Relaxed structures: P21/c La2Si2O7(011) on P63/mmc WS2(0001)

1 cell of La2Si2O7(011) on 10 of WS2(0001), with [100] along [1-100]; the film is strained by +1.2% and +0.2% in the plane and −0.6% along its normal. The learned potential PET-MAD placed the film on the substrate, for up to three pairs of terminations. DFT then relaxed up to 6 Å on each side of the interface, with the rest of the substrate held and the rest of the film rigid, and the same atoms of each slab alone.

The strained slab of P21/c La2Si2O7(011) alone (24 La, 84 O and 24 Si atoms), relaxed in r2SCAN+rVV10:
132
Lattice="0 5.4861 0 -15.837 0 0 0 0 34.56" pbc="T T F"
La -15.518 1.657 6.829
O -1.343 0.083 6.938
La -9.416 1.819 7.034
O -9.112 4.159 7.176
O -1.601 2.91 7.28
O -14.291 3.427 7.372
O -7.385 1.426 7.533
La -3.509 1.42 7.963
Si -1.526 4.362 8.032
O -10.908 0.354 8.154
O -14.176 0.475 8.245
O -11.11 3.061 8.242
Si -10.191 4.4 8.358
O -5.362 2.8 8.617
Si -14.492 4.404 8.659
Si -6.399 1.564 8.804
O -2.879 4.742 8.808
O -5.405 0.288 8.964
O -0.251 4.329 9.054
La -12.427 1.659 9.617
O -13.624 3.897 9.914
O -9.574 4.375 9.894
O -3.113 2.101 10.013
O -7.336 1.709 10.141
La -4.486 4.24 10.547
O -0.844 1.433 11.092
O -11.512 0.166 11.265
O -14.017 1.176 11.344
Si -10.44 4.425 11.275
Si -2.433 1.652 11.4
O -11.3 3.05 11.53
Si -6.901 1.642 11.702
O -3.09 0.304 12.03
O -6.097 0.282 12.127
Si -15.416 1.43 12.089
O -5.861 2.869 12.075
La -13.493 4.324 12.246
O -2.772 2.888 12.402
O -8.182 1.934 12.638
O -9.553 4.762 12.578
O -15.342 2.787 12.967
O -15.493 0.201 13.174
La -10.459 1.524 13.365
La -7.521 4.237 13.518
La -4.5 1.576 13.807
La -1.559 4.295 13.959
O -12.36 0.136 14.151
O -12.51 3.035 14.351
O -2.464 1.064 14.745
O -3.837 3.894 14.684
O -9.25 2.932 14.922
La -14.361 1.5 15.081
O -5.923 0.051 15.201
O -8.96 0.036 15.267
O -6.147 2.949 15.28
Si -12.434 4.392 15.255
Si -5.111 4.183 15.627
O -0.705 2.786 15.742
Si -9.563 4.165 15.939
Si -1.558 1.426 16.024
O -0.52 0.178 16.141
O -13.792 4.71 16.063
O -11.15 4.356 16.246
La -7.62 1.549 16.717
O -4.69 4.186 17.193
O -14.222 2.058 17.284
O -8.771 3.737 17.276
O -2.462 1.604 17.366
La -15.376 4.239 17.84
O -11.846 1.428 18.315
O -6.636 0.126 18.417
O -9.204 1.079 18.487
Si -5.595 4.366 18.533
Si -13.433 1.625 18.621
O -6.446 3.006 18.818
Si -2.044 1.607 18.932
O -14.038 0.269 19.29
Si -10.559 1.399 19.301
O -1.006 2.839 19.28
O -1.234 0.253 19.361
La -8.629 4.295 19.481
O -13.746 2.859 19.637
O -4.69 4.733 19.812
O -3.319 1.905 19.872
O -10.479 2.758 20.202
O -10.629 0.172 20.408
La -5.596 1.494 20.6
La -2.657 4.208 20.753
La -15.473 1.547 21.042
La -12.533 4.266 21.194
O -7.497 0.107 21.386
O -7.647 3.006 21.586
O -14.811 3.865 21.919
O -13.438 1.035 21.98
O -4.386 2.902 22.157
La -9.497 1.47 22.315
O -1.06 0.022 22.435
O -4.096 0.007 22.501
O -1.284 2.92 22.515
Si -7.57 4.363 22.49
Si -0.248 4.154 22.863
O -11.685 2.742 23.015
Si -4.716 4.144 23.156
O -8.964 4.615 23.232
O -11.484 0.135 23.293
Si -12.545 1.369 23.277
O -6.302 4.344 23.473
La -2.659 1.555 24.038
O -15.654 4.104 24.418
O -4.014 3.729 24.543
O -9.381 1.896 24.626
O -13.415 1.438 24.652
La -10.561 4.13 24.974
O -6.908 1.447 25.446
O -1.747 0.019 25.624
O -4.281 1.067 25.743
Si -0.748 4.227 25.759
Si -8.495 1.399 25.868
O -1.783 2.989 25.936
Si -12.816 1.396 26.195
O -11.876 2.721 26.324
O -8.815 5.341 26.316
O -12.126 5.429 26.4
Si -5.652 1.448 26.492
La -3.648 4.387 26.608
O -15.577 4.355 27.009
O -8.679 2.41 27.128
O -5.601 2.912 27.216
O -13.908 1.658 27.355
O -5.851 0.243 27.586
La -13.572 3.957 27.577
La -7.495 4.161 27.768
